Relaxed structures from a DFT study of an O vacancy holding one H in amorphous Ga-Zn oxide (Ga:Zn = 5:1)

They can include metastable forms and reference structures, such as a clean host or a free molecule. Learned potentials proposed many of the starting structures, and made any amorphous part.

A periodic cell (Ga60HO101Zn12, charge -1), relaxed in r2SCAN:
174
Lattice="12.7802 0 0 0 12.7802 0 0 0 12.7802" pbc="T T T"
O 9.969 12.492 0.104
O 0.738 2.678 0.283
Ga 9.146 10.768 0.263
Ga 0.558 8.067 0.433
O 0.199 9.898 0.377
O 5.71 12.522 0.523
O 3.031 1.365 0.577
O 10.966 4.515 0.586
Zn 8.257 7.386 0.629
Ga 5.123 8.714 0.683
Ga 1.155 11.393 0.655
Ga 3.887 12.554 0.822
Ga 11.803 2.852 0.861
O 6.83 4.056 0.894
O 2.708 4.788 0.925
O 9.466 9.09 0.945
O 8.477 1.575 1.147
O 4.628 7.034 1.227
Ga 5.778 5.54 1.343
O 2.08 7.828 1.4
Zn 2.329 2.999 1.534
O 12.042 7.292 1.527
O 8.193 11.653 1.821
Ga 9.62 0.27 2.004
Ga 3.178 6.184 2.011
O 11.18 1.525 2.06
Ga 7.605 2.907 2.061
Ga 10.51 8.212 2.127
Ga 6.59 12.709 2.135
Ga 11.451 5.557 2.212
O 7.16 6.556 2.217
O 1.111 12.37 2.222
O 9.758 6.489 2.304
O 5.496 9.441 2.361
O 12.406 3.927 2.494
O 10.883 11.694 2.544
O 3.92 12.229 2.63
O 6.322 1.706 2.752
O 4.628 5.093 2.793
Ga 12.284 0.083 2.92
O 8.802 3.922 3.034
Ga 1.891 8.398 3.16
Ga 8.386 5.725 3.429
Zn 6.299 7.978 3.396
Ga 4.472 10.588 3.361
O 2.169 2.439 3.475
Zn 2.454 0.345 3.576
O 2.291 6.598 3.585
O 2.734 9.934 3.626
Zn 7.88 10.655 3.607
O 9.095 1 3.697
Zn 10.129 2.647 3.688
O 6.317 11.802 3.744
O 10.605 8.947 3.832
Ga 0.284 3.014 3.958
O 7.905 8.837 4.017
O 11.731 6.093 4.117
O 0.419 8.873 4.098
Ga 10.809 10.797 4.183
O 12.638 1.254 4.298
Ga 5.681 1.859 4.487
Ga 5.14 5.271 4.563
O 12.373 11.55 4.713
O 4.709 3.366 4.752
O 6.966 5.074 4.787
O 5.151 7.193 4.758
Ga 11.968 7.791 4.853
O 11.276 3.429 5.027
Zn 1.315 10.466 5.041
O 9.259 11.261 5.016
O 4.557 0.537 5.135
Ga 2.883 3.285 5.082
O 1.138 4.28 5.104
O 9.027 6.55 5.084
O 4.931 10.159 5.173
Ga 8.638 0.396 5.371
Ga 2.113 6.265 5.365
Ga 9.072 8.424 5.367
O 1.903 12.468 5.431
O 7.196 1.921 5.546
Ga 12.19 5.078 5.628
Ga 5.594 11.836 5.706
Ga 4.399 8.49 5.845
Ga 0.077 0.233 5.926
O 2.626 8.018 5.894
O 3.488 5.143 5.964
O 0.437 6.719 6.124
Ga 7.949 5.661 6.266
O 10.805 8.286 6.252
O 7.301 12.211 6.34
O 9.971 1.072 6.473
O 2.799 2.203 6.546
Ga 3.223 0.366 6.615
Ga 11.053 2.703 6.801
O 0.003 1.921 6.875
O 8.175 9.137 6.902
O 0.886 9.913 6.94
Ga 7.108 2.947 7.034
O 8.53 4.166 7.15
O 11.557 4.541 7.29
Ga 1.33 8.144 7.321
O 4.557 12.017 7.326
Ga 8.06 10.932 7.395
O 11.923 12.216 7.396
O 5.685 4.043 7.612
O 7.162 6.668 7.597
O 4.908 8.484 7.587
Ga 3.861 4.616 7.754
Ga 1.435 2.217 8.021
O 2.023 0.412 8.138
Ga 11.021 8.125 8.093
Ga 6.748 8.52 8.097
Ga 10.44 0.31 8.232
Ga 12.527 10.676 8.178
O 2.396 3.81 8.489
O 2.399 7.24 8.525
O 6.617 10.457 8.479
O 7.685 2.13 8.571
O 10.474 2.277 8.573
O 12.766 7.932 8.631
O 10.932 9.828 8.745
O 9.151 11.748 8.654
Ga 6.285 5.529 8.781
O 10.193 6.671 8.832
Ga 11.446 5.322 8.964
O 4.512 5.849 8.985
Ga 5.135 11.446 9.047
Zn 8.889 3.65 9.13
Ga 4.115 7.749 9.21
H 3.41 11.135 9.427
Ga 2.115 12.097 9.618
O 0.5 2.617 9.792
O 0.259 5.455 9.761
O 6.034 7.901 9.783
O 8.456 8.794 9.841
O 0.657 10.977 9.778
O 5.406 0.289 9.943
O 11.239 0.402 10.005
Ga 6.796 1.493 9.971
O 7.509 5.055 10.028
Ga 1.253 7.074 10.031
Ga 9.52 10.366 9.98
Ga 11.486 2.321 10.171
Ga 1.604 4.199 10.164
O 10.556 4.23 10.22
Zn 8.732 6.862 10.155
O 3.163 8.764 10.454
O 2.563 0.633 10.793
Zn 4.103 1.816 10.835
O 5.433 10.544 10.837
O 5.797 2.747 10.882
Ga 6.875 9.176 10.947
O 2.375 5.814 10.953
O 7.942 0.661 11.119
Zn 12.585 9.749 11.084
O 2.883 3.291 11.268
O 10.813 10.604 11.336
O 0.333 7.921 11.405
O 8.098 10.687 11.51
Zn 6.599 12.041 11.634
Ga 11.371 12.402 11.647
O 8.526 3.383 11.711
Ga 6.739 4.117 11.695
Ga 3.893 9.751 11.79
Ga 9.842 4.707 11.946
O 10.918 2.078 11.993
Ga 3.515 4.889 12.024
O 9.077 6.352 11.976
Ga 1.556 1.362 12.127
Ga 9.068 1.612 12.183
O 5.305 5.259 12.173
O 0.3 12.66 12.316
O 6.794 8.398 12.628
O 2.885 11.24 12.706

A periodic cell (Ga60HO101Zn12, charge -1), relaxed in HSE06:
174
Lattice="12.7802 0 0 0 12.7802 0 0 0 12.7802" pbc="T T T"
O 9.974 12.485 0.112
O 0.734 2.659 0.284
Ga 9.138 10.775 0.282
Ga 0.555 8.058 0.425
O 0.215 9.887 0.368
O 5.707 12.526 0.544
O 3.028 1.352 0.587
O 10.974 4.517 0.576
Zn 8.263 7.398 0.614
Ga 5.131 8.715 0.685
Ga 1.157 11.383 0.656
Ga 3.888 12.548 0.841
Ga 11.802 2.855 0.856
O 6.814 4.054 0.897
O 2.716 4.79 0.924
O 9.473 9.099 0.955
O 8.492 1.589 1.15
O 4.624 7.035 1.212
Ga 5.774 5.545 1.341
O 2.063 7.815 1.406
Zn 2.33 2.999 1.526
O 12.035 7.289 1.517
O 8.193 11.666 1.828
Ga 9.62 0.279 2.009
Ga 3.179 6.19 2.003
O 11.184 1.527 2.054
Ga 7.598 2.909 2.056
Ga 10.511 8.208 2.129
Ga 11.45 5.558 2.205
O 7.162 6.558 2.21
O 1.098 12.36 2.217
Ga 6.588 12.707 2.151
O 9.763 6.487 2.307
O 5.48 9.431 2.371
O 12.391 3.924 2.495
O 10.882 11.707 2.553
O 3.906 12.213 2.642
O 6.336 1.702 2.767
O 4.63 5.11 2.789
Ga 12.279 0.094 2.907
O 8.786 3.926 3.032
Ga 1.883 8.389 3.16
Ga 8.382 5.727 3.423
Zn 6.303 7.979 3.403
Ga 4.46 10.576 3.369
O 2.162 2.439 3.471
Zn 2.436 0.339 3.575
O 2.306 6.6 3.586
O 2.728 9.915 3.637
Zn 7.885 10.666 3.623
O 9.099 1.005 3.704
Zn 10.117 2.66 3.689
O 6.309 11.794 3.745
O 10.612 8.95 3.824
Ga 0.281 3.009 3.95
O 7.905 8.846 4.029
O 11.722 6.086 4.119
O 0.416 8.852 4.104
Ga 10.818 10.796 4.178
O 12.645 1.247 4.29
Ga 5.683 1.868 4.497
Ga 5.134 5.275 4.556
O 4.698 3.37 4.73
O 12.375 11.543 4.721
O 6.954 5.079 4.783
O 5.149 7.194 4.765
Ga 11.958 7.78 4.851
O 11.282 3.418 5.029
Zn 1.305 10.451 5.048
O 9.273 11.267 5.007
O 4.567 0.542 5.141
Ga 2.878 3.28 5.074
O 1.136 4.271 5.091
O 9.003 6.552 5.079
O 4.919 10.163 5.179
Ga 8.65 0.391 5.375
Ga 2.117 6.265 5.359
Ga 9.06 8.42 5.374
O 1.905 12.464 5.438
O 7.184 1.916 5.568
Ga 12.198 5.068 5.621
Ga 5.594 11.838 5.707
Ga 4.394 8.49 5.846
Ga 0.083 0.227 5.919
O 2.628 8.004 5.91
O 3.48 5.136 5.961
O 0.442 6.705 6.11
O 10.792 8.273 6.244
Ga 7.931 5.662 6.26
O 7.311 12.194 6.326
O 9.973 1.068 6.48
O 2.8 2.203 6.537
Ga 3.228 0.369 6.611
Ga 11.072 2.693 6.801
O 0.014 1.912 6.867
O 8.171 9.142 6.908
O 0.87 9.889 6.945
Ga 7.101 2.948 7.048
O 8.507 4.177 7.152
O 11.56 4.537 7.283
Ga 1.321 8.126 7.324
O 4.562 12.027 7.326
Ga 8.056 10.934 7.407
O 11.935 12.22 7.4
O 5.678 4.045 7.619
O 7.154 6.672 7.59
O 4.907 8.49 7.583
Ga 3.862 4.623 7.751
Ga 1.442 2.215 8.014
O 2.043 0.421 8.14
Ga 11.016 8.116 8.081
Ga 6.737 8.525 8.089
Ga 10.45 0.307 8.233
Ga 12.529 10.677 8.174
O 2.409 3.802 8.488
O 2.39 7.265 8.55
O 6.612 10.464 8.476
O 7.677 2.145 8.587
O 10.484 2.27 8.566
O 12.748 7.872 8.61
O 9.171 11.733 8.65
O 10.951 9.813 8.743
Ga 6.282 5.536 8.776
O 10.192 6.664 8.826
Ga 11.447 5.32 8.955
O 4.513 5.871 8.961
Ga 5.143 11.466 9.048
Zn 8.886 3.663 9.123
Ga 4.116 7.767 9.209
H 3.419 11.135 9.435
Ga 2.122 12.104 9.613
O 0.495 2.619 9.77
O 0.251 5.429 9.771
O 6.045 7.92 9.775
O 0.674 10.974 9.761
O 5.404 0.308 9.934
O 8.467 8.808 9.855
O 11.235 0.406 10.011
Ga 6.793 1.505 9.985
O 7.493 5.062 10.03
Ga 1.232 7.044 10.026
Ga 9.539 10.361 9.983
Ga 11.489 2.319 10.164
Ga 1.609 4.183 10.16
O 10.548 4.229 10.209
Zn 8.738 6.87 10.153
O 3.201 8.798 10.448
O 2.549 0.634 10.798
Zn 4.095 1.819 10.831
O 5.455 10.569 10.839
O 5.796 2.749 10.895
O 2.371 5.802 10.944
Ga 6.882 9.191 10.943
O 7.937 0.677 11.133
Zn 12.603 9.753 11.08
O 2.885 3.295 11.269
O 10.832 10.609 11.322
O 0.348 7.919 11.398
O 8.11 10.694 11.524
Ga 11.364 12.401 11.649
O 8.522 3.4 11.724
Ga 6.733 4.122 11.696
Zn 6.611 12.048 11.655
Ga 3.915 9.773 11.787
Ga 9.848 4.71 11.938
O 10.911 2.087 11.985
Ga 3.511 4.891 12.022
O 9.092 6.355 11.97
Ga 1.553 1.331 12.15
Ga 9.066 1.631 12.186
O 5.298 5.255 12.177
O 0.294 12.645 12.32
O 6.798 8.407 12.619
O 2.888 11.246 12.718

A periodic cell (Ga60HO101Zn12, charge +1), relaxed in r2SCAN:
174
Lattice="12.7802 0 0 0 12.7802 0 0 0 12.7802" pbc="T T T"
O 9.779 12.328 0.042
O 0.668 2.681 0.133
Ga 0.453 7.998 0.384
Ga 8.857 10.69 0.376
O 3.031 11.226 0.379
Ga 5.252 8.488 0.483
O 0.197 9.83 0.489
O 10.841 4.323 0.582
O 5.735 12.627 0.647
O 2.981 1.411 0.717
Zn 8.369 7.107 0.655
O 6.937 4.123 0.794
O 2.572 4.848 0.809
Ga 11.828 2.805 0.944
O 9.434 9.019 0.856
Ga 1.227 11.23 0.912
Ga 3.966 12.708 1.036
O 8.351 1.47 1.1
O 4.564 7 1.222
Ga 5.738 5.496 1.291
O 1.983 7.709 1.333
Zn 2.276 3.097 1.518
O 11.943 7.212 1.467
O 11.253 1.288 1.782
Ga 9.631 0.223 1.943
O 8.147 11.587 1.915
Ga 7.598 2.925 1.984
Ga 3.107 6.156 1.998
O 5.427 9.502 2.048
Ga 10.459 8.204 2.098
Ga 6.712 0.078 2.2
Ga 11.332 5.484 2.181
O 7.071 6.51 2.232
O 9.643 6.471 2.226
O 1.167 12.306 2.385
O 12.377 3.872 2.463
O 10.849 11.618 2.521
O 6.258 1.846 2.732
O 4.542 4.998 2.691
Ga 12.257 0.011 2.841
O 4.043 12.277 2.82
O 8.737 3.934 3.03
Ga 1.727 8.307 3.054
Ga 4.266 10.465 3.12
Zn 6.258 8.038 3.228
O 2.118 2.438 3.413
O 2.579 9.867 3.449
Ga 8.297 5.729 3.454
Zn 2.486 0.407 3.648
O 9.084 0.972 3.613
O 2.258 6.596 3.613
Zn 7.823 10.648 3.674
O 10.497 8.911 3.812
Ga 0.216 2.95 3.936
Zn 9.798 2.664 4.013
O 11.594 6.002 4.024
O 6.697 12.222 3.99
O 0.333 8.816 4.065
O 7.752 8.855 4.126
O 12.484 1.223 4.201
Ga 10.748 10.765 4.173
Ga 5.648 1.885 4.492
Ga 5.088 5.277 4.46
O 5.055 7.206 4.514
O 4.668 3.396 4.73
O 12.332 11.483 4.7
O 6.905 5.087 4.792
Ga 11.903 7.685 4.78
O 4.952 10.184 4.846
Zn 1.269 10.455 4.924
Ga 2.835 3.338 4.991
O 11.149 3.446 5.056
O 1.055 4.166 5.081
O 8.968 6.565 5.079
O 9.223 11.226 5.06
Ga 8.389 0.279 5.226
O 4.55 0.585 5.238
Ga 2.048 6.377 5.428
Ga 9.015 8.432 5.42
O 1.858 12.488 5.418
O 7.191 1.929 5.513
Ga 12.157 5.018 5.584
Ga 5.53 11.813 5.619
Ga 4.523 8.513 5.678
Ga 0.04 0.228 5.798
O 3.439 5.193 5.883
O 0.306 6.613 6.001
O 2.746 7.991 6.073
O 10.82 8.206 6.214
O 9.815 1.092 6.286
Ga 7.93 5.622 6.264
O 2.752 2.204 6.412
O 7.173 12.179 6.5
Ga 3.163 0.351 6.647
O 12.692 1.898 6.715
Ga 10.978 2.691 6.809
O 1.116 10.04 6.872
Ga 7.142 2.905 7.04
O 8.167 9.155 7.015
O 8.578 4.133 7.133
O 4.309 11.73 7.21
O 11.651 4.441 7.345
O 11.916 12.208 7.303
O 5.032 8.727 7.351
O 5.716 4.055 7.576
Ga 3.937 4.672 7.638
O 7.195 6.641 7.61
Ga 2.009 8.63 7.637
Ga 7.943 10.925 7.55
Ga 1.384 2.376 7.716
Ga 10.333 0.232 7.849
Ga 11.545 7.927 7.882
Ga 6.663 8.475 8.007
Ga 12.656 10.709 8.024
O 1.96 0.614 8.16
O 2.376 3.962 8.274
O 0.529 7.744 8.413
O 10.482 1.969 8.557
O 7.723 2.131 8.592
O 11.271 9.608 8.593
O 9.332 11.639 8.592
Ga 6.307 5.513 8.778
O 6.629 10.545 8.798
O 4.527 5.959 8.887
O 10.688 6.661 8.902
Ga 5.139 11.696 8.867
Ga 11.717 5.135 9.047
O 5.127 0.769 9.157
Zn 8.823 3.648 9.207
O 2.799 8.358 9.276
O 0.386 2.808 9.416
O 0.823 10.944 9.574
Ga 9.968 10.268 9.737
Ga 1.158 12.747 9.673
O 6.148 7.943 9.785
Ga 6.639 1.509 9.876
Ga 1.613 4.064 9.974
O 7.392 4.867 10.049
O 0.492 5.504 9.988
O 12.164 0.394 10.104
Ga 11.532 2.184 10.077
Ga 1.356 7.225 10.092
Ga 4.272 7.54 10.084
O 8.812 8.858 10.056
O 10.638 4.074 10.175
Zn 9.513 7.103 10.312
Zn 3.936 1.816 10.524
O 4.703 11.417 10.675
O 2.349 0.716 10.861
O 7.67 0.481 11.002
O 5.678 2.601 11.009
O 2.9 6.495 10.999
Ga 7.167 8.939 11.004
O 2.939 3.527 11.055
Zn 0.024 9.959 11.131
H 1.989 10.018 11.135
O 11.007 10.776 11.138
O 0.255 8.006 11.342
Ga 3.425 10.386 11.48
O 8.49 3.193 11.592
Ga 6.663 4.026 11.642
O 4.425 8.839 11.666
Zn 6.329 11.987 11.691
O 10.742 1.677 11.75
Ga 11.381 12.535 11.765
Ga 9.801 4.488 11.88
O 9.248 6.214 11.912
O 7.56 10.527 11.862
Ga 3.479 5.036 11.974
Ga 8.861 1.38 12.079
O 5.282 5.248 12.154
Ga 1.493 1.158 12.404
O 6.883 7.969 12.558
O 0.316 12.48 12.572

A periodic cell (Ga60HO101Zn12, charge +1), relaxed in HSE06:
174
Lattice="12.7802 0 0 0 12.7802 0 0 0 12.7802" pbc="T T T"
O 0.671 2.672 0.148
O 9.791 12.321 0.053
Ga 0.447 7.998 0.384
Ga 8.862 10.695 0.382
O 3.025 11.23 0.367
Ga 5.245 8.478 0.484
O 0.21 9.829 0.471
O 10.858 4.328 0.577
O 2.976 1.393 0.719
Zn 8.373 7.115 0.651
O 5.731 12.625 0.661
O 6.918 4.115 0.803
O 2.584 4.841 0.813
O 9.435 9.026 0.873
Ga 1.225 11.234 0.895
Ga 11.842 2.821 0.965
Ga 3.963 12.696 1.041
O 8.359 1.478 1.097
O 4.556 6.993 1.218
Ga 5.731 5.493 1.297
O 1.962 7.692 1.346
Zn 2.288 3.085 1.515
O 11.934 7.219 1.47
O 11.255 1.296 1.773
Ga 9.63 0.231 1.941
O 8.149 11.597 1.913
Ga 7.594 2.922 1.981
Ga 3.104 6.152 1.998
Ga 10.452 8.202 2.112
O 5.406 9.488 2.05
Ga 6.713 0.077 2.206
Ga 11.334 5.495 2.187
O 7.071 6.509 2.228
O 9.644 6.471 2.235
O 1.153 12.288 2.379
O 12.368 3.878 2.478
O 10.846 11.636 2.536
O 6.267 1.841 2.741
O 4.542 5.009 2.697
Ga 12.254 0.022 2.825
O 4.023 12.257 2.817
O 8.718 3.935 3.034
Ga 1.726 8.296 3.062
Ga 4.259 10.453 3.129
Zn 6.259 8.038 3.235
O 2.114 2.435 3.415
Ga 8.287 5.728 3.454
O 2.581 9.844 3.465
Zn 2.469 0.396 3.642
O 9.075 0.98 3.61
O 2.269 6.592 3.618
Zn 7.835 10.657 3.677
O 10.501 8.917 3.819
Ga 0.216 2.942 3.94
Zn 9.779 2.678 4.026
O 11.589 5.999 4.033
O 6.689 12.216 3.982
O 0.332 8.795 4.069
O 7.76 8.86 4.121
O 12.496 1.212 4.194
Ga 10.753 10.769 4.176
Ga 5.648 1.892 4.497
Ga 5.08 5.281 4.462
O 5.056 7.209 4.527
O 4.658 3.398 4.718
O 12.333 11.471 4.714
O 6.892 5.098 4.795
Ga 11.904 7.673 4.79
O 4.949 10.186 4.851
Zn 1.26 10.439 4.929
Ga 2.833 3.326 4.991
O 11.159 3.433 5.057
O 1.058 4.154 5.08
O 8.947 6.566 5.078
O 9.23 11.237 5.056
Ga 8.391 0.284 5.221
O 4.554 0.588 5.231
Ga 2.056 6.376 5.428
Ga 9.012 8.426 5.415
O 1.861 12.483 5.42
O 7.181 1.932 5.528
Ga 12.165 5.008 5.582
Ga 5.53 11.819 5.611
Ga 4.518 8.517 5.682
Ga 0.049 0.216 5.791
O 3.438 5.19 5.888
O 0.315 6.597 5.996
O 2.748 7.984 6.083
O 10.816 8.185 6.216
O 9.817 1.094 6.277
Ga 7.906 5.636 6.266
O 2.757 2.196 6.411
O 7.179 12.174 6.479
Ga 3.165 0.348 6.642
O 12.711 1.887 6.705
Ga 11.008 2.677 6.806
O 1.12 10.036 6.883
Ga 7.139 2.913 7.049
O 8.162 9.152 7.005
O 8.549 4.158 7.142
O 4.325 11.751 7.211
O 11.648 4.436 7.339
O 5.031 8.732 7.348
O 11.924 12.208 7.302
Ga 7.948 10.922 7.526
O 5.71 4.059 7.58
Ga 3.937 4.681 7.641
O 7.18 6.651 7.616
Ga 2.002 8.62 7.639
Ga 1.394 2.365 7.716
Ga 10.336 0.225 7.827
Ga 11.542 7.925 7.885
Ga 6.654 8.489 8.011
Ga 12.657 10.708 8.023
O 1.969 0.611 8.164
O 2.393 3.943 8.277
O 0.523 7.742 8.411
O 10.499 1.953 8.537
O 7.721 2.152 8.603
O 11.269 9.608 8.583
O 9.336 11.633 8.566
Ga 6.303 5.512 8.775
O 6.637 10.551 8.771
O 4.529 5.965 8.886
O 10.701 6.656 8.907
Ga 5.154 11.703 8.866
Ga 11.72 5.126 9.041
O 5.143 0.768 9.175
Zn 8.808 3.681 9.206
O 2.79 8.339 9.271
O 0.38 2.818 9.403
O 0.81 10.948 9.574
Ga 9.965 10.274 9.722
Ga 1.167 12.743 9.674
O 6.138 7.974 9.79
Ga 6.646 1.518 9.884
Ga 1.615 4.061 9.963
O 0.499 5.5 9.969
O 12.187 0.405 10.114
Ga 11.53 2.175 10.06
O 7.374 4.873 10.056
Ga 1.355 7.221 10.091
Ga 4.266 7.545 10.086
O 8.818 8.866 10.067
O 10.633 4.071 10.167
Zn 9.54 7.119 10.322
Zn 3.94 1.825 10.526
O 4.729 11.402 10.67
O 2.348 0.721 10.861
O 7.671 0.494 11.012
O 5.685 2.604 11.016
O 2.902 6.489 10.993
Ga 7.173 8.943 11.011
O 2.933 3.536 11.053
Zn 0.007 9.953 11.129
H 2.011 10.057 11.073
O 10.999 10.792 11.117
O 0.263 8 11.344
Ga 3.44 10.391 11.476
O 8.491 3.212 11.609
O 10.722 1.66 11.716
Ga 6.658 4.029 11.651
O 4.407 8.832 11.678
Zn 6.34 11.991 11.704
Ga 11.377 12.541 11.758
Ga 9.812 4.492 11.88
O 9.262 6.215 11.912
O 7.567 10.526 11.87
Ga 3.476 5.038 11.975
Ga 8.86 1.396 12.078
O 5.276 5.24 12.166
Ga 1.491 1.155 12.401
O 6.879 7.979 12.56
O 0.31 12.487 12.573

A periodic cell (Ga60HO101Zn12, charge +1), relaxed in r2SCAN:
174
Lattice="12.7802 0 0 0 12.7802 0 0 0 12.7802" pbc="T T T"
O 2.881 11.29 0.062
O 9.939 12.49 0.109
Ga 9.233 10.724 0.194
O 0.714 2.74 0.315
Ga 0.529 8.097 0.426
O 0.087 9.906 0.412
O 3.127 1.509 0.462
O 10.881 4.461 0.61
Ga 5.426 8.715 0.637
O 5.698 12.57 0.562
O 2.635 5.078 0.708
Zn 8.46 7.158 0.679
Ga 1.097 11.333 0.727
O 6.889 4.042 0.816
Ga 11.752 2.845 0.896
O 4.608 7.109 0.924
O 9.55 9.073 0.891
Ga 3.909 12.677 0.928
O 8.484 1.582 1.13
Ga 5.805 5.561 1.206
O 2.1 8.013 1.344
Zn 2.273 3.327 1.461
O 12.051 7.262 1.513
O 8.189 11.629 1.812
Ga 3.195 6.362 1.894
Ga 9.6 0.255 2.002
Ga 7.602 2.91 2.034
O 11.164 1.503 2.068
Ga 10.548 8.236 2.118
Ga 6.643 12.715 2.14
Ga 11.403 5.546 2.21
O 7.108 6.515 2.231
O 1.082 12.476 2.15
O 9.713 6.517 2.266
O 5.427 9.444 2.309
O 12.379 3.939 2.479
O 10.865 11.673 2.526
O 4.59 5.194 2.634
O 6.341 1.696 2.744
O 3.848 12.3 2.696
Ga 12.241 0.083 2.921
O 8.783 3.919 3.029
Ga 1.861 8.474 3.127
O 2.15 2.525 3.322
Ga 8.335 5.701 3.442
Zn 6.289 7.982 3.386
Ga 4.441 10.616 3.353
O 2.274 6.666 3.477
Zn 2.343 0.398 3.603
O 2.698 9.993 3.638
Zn 7.87 10.631 3.586
O 9.079 0.963 3.709
O 6.275 11.766 3.717
Zn 10.041 2.638 3.771
O 10.585 8.934 3.827
Ga 0.265 3.023 3.915
O 7.892 8.811 4
O 11.666 6.075 4.103
O 0.389 8.893 4.083
Ga 10.77 10.785 4.171
O 12.723 1.255 4.261
Ga 5.125 5.26 4.429
Ga 5.674 1.833 4.467
O 4.692 3.35 4.57
O 5.091 7.173 4.661
O 12.335 11.566 4.673
O 6.926 5.04 4.771
Ga 11.956 7.774 4.827
Ga 2.877 3.295 4.947
O 1.111 4.272 5.048
O 9.223 11.236 5.018
O 11.209 3.431 5.068
O 8.996 6.479 5.091
O 4.929 10.108 5.141
Zn 1.265 10.445 5.083
O 4.573 0.519 5.187
Ga 2.12 6.255 5.236
Ga 9.059 8.351 5.339
Ga 8.604 0.351 5.389
O 1.856 12.418 5.448
O 7.169 1.842 5.551
Ga 12.179 5.058 5.626
Ga 5.584 11.786 5.677
O 3.479 5.099 5.816
Ga 4.413 8.433 5.837
Ga 0.01 0.214 5.899
O 2.644 7.93 5.95
O 0.456 6.696 6.002
O 10.787 8.262 6.227
Ga 7.943 5.532 6.272
O 2.723 2.165 6.377
O 7.265 12.13 6.377
O 9.94 1.03 6.487
Ga 3.199 0.333 6.585
O 12.658 1.863 6.84
Ga 10.968 2.748 6.852
O 8.216 9.046 6.896
O 0.724 9.756 6.934
Ga 7.045 2.812 7.08
O 8.492 4.011 7.146
Ga 1.251 8.02 7.289
O 4.478 11.902 7.3
O 11.718 4.527 7.357
Ga 8.073 10.838 7.373
O 11.901 12.152 7.373
O 5.022 8.387 7.535
O 5.628 3.971 7.561
Ga 3.842 4.577 7.611
O 7.215 6.553 7.636
Ga 1.382 2.253 7.811
Ga 10.972 8.012 8.05
O 2.041 0.48 8.128
Ga 6.82 8.394 8.097
Ga 10.427 0.271 8.209
Ga 12.545 10.671 8.192
O 2.316 3.847 8.298
O 12.64 7.314 8.473
O 7.452 1.978 8.647
O 10.314 2.279 8.592
O 6.72 10.296 8.565
O 9.249 11.588 8.598
Ga 6.195 5.452 8.739
O 2.349 7.792 8.732
O 4.421 5.891 8.792
O 10.174 6.535 8.782
Ga 5.098 11.106 8.827
O 11.133 9.63 8.919
Ga 11.737 5.482 8.989
Zn 8.775 3.507 9.185
Ga 4.165 7.825 9.255
O 0.391 2.642 9.53
O 3.992 9.799 9.656
O 6.06 7.843 9.828
O 8.543 8.661 9.843
O 0.678 11.046 9.784
Ga 1.848 12.482 9.759
O 11.301 0.415 9.93
Ga 9.554 10.252 9.938
Ga 6.613 1.19 10.028
Ga 1.571 3.96 10.024
O 7.411 4.91 9.972
Ga 11.435 2.381 10.113
O 0.537 5.453 10.101
Zn 8.758 6.682 10.068
O 5.544 12.423 10.113
O 10.801 4.263 10.227
Ga 1.385 7.119 10.153
H 3.219 11.853 10.381
O 2.272 1.196 10.766
O 5.734 2.502 11.018
O 3.099 7.011 10.994
Ga 7.034 8.93 11.036
O 7.929 0.546 11.139
O 3.007 3.908 11.091
Zn 12.474 9.827 11.078
Ga 3.745 10.569 11.306
O 10.731 10.676 11.345
Zn 3.903 2.206 11.384
O 0.362 8.042 11.373
O 8.584 3.302 11.525
O 8.04 10.541 11.517
Ga 6.739 3.987 11.632
Ga 11.305 12.526 11.627
Zn 6.642 11.888 11.772
Ga 9.922 4.635 11.854
Ga 3.595 5.493 11.875
O 9.12 6.245 11.889
O 10.947 1.972 11.968
O 5.308 9.961 12.025
O 5.401 5.238 12.097
Ga 9.032 1.563 12.152
O 0.286 12.573 12.293
Ga 1.42 1.272 12.366
O 6.995 8.109 12.672
